Relaxed structures: P63/mmc Cd(0001) on Fm-3m TaN(100)

6 cells of Cd(0001) on 5 of TaN(100), with [11-20] along [011]; the film is strained by +4.1% and +0.2% in the plane and −4.8% along its normal. The learned potential PET-MAD placed the film on the substrate, for up to three pairs of terminations. DFT then relaxed up to 6 Å on each side of the interface, with the rest of the substrate held and the rest of the film rigid, and the same atoms of each slab alone.

The strained slab of P63/mmc Cd(0001) alone (Cd30), relaxed in r2SCAN+rVV10:
30
Lattice="3.1032 0 0 0 15.5158 0 0 0 24" pbc="T T F"
Cd 2.865 0.362 6.631
Cd 1.313 2.947 6.625
Cd 2.866 5.534 6.632
Cd 1.315 8.119 6.624
Cd 2.866 10.706 6.631
Cd 1.313 13.291 6.626
Cd 2.868 2.04 9.337
Cd 1.316 4.625 9.335
Cd 2.868 7.212 9.337
Cd 1.317 9.797 9.335
Cd 2.869 12.384 9.338
Cd 1.318 14.97 9.335
Cd 2.868 0.338 12.011
Cd 1.317 2.924 12.011
Cd 2.868 5.51 12.011
Cd 1.317 8.096 12.011
Cd 2.868 10.682 12.011
Cd 1.317 13.268 12.011
Cd 2.869 2.034 14.614
Cd 1.318 4.62 14.614
Cd 2.869 7.206 14.614
Cd 1.318 9.792 14.614
Cd 2.869 12.378 14.614
Cd 1.318 14.963 14.614
Cd 2.863 0.37 17.327
Cd 1.312 2.956 17.327
Cd 2.863 5.542 17.327
Cd 1.312 8.128 17.327
Cd 2.863 10.713 17.327
Cd 1.312 13.3 17.327
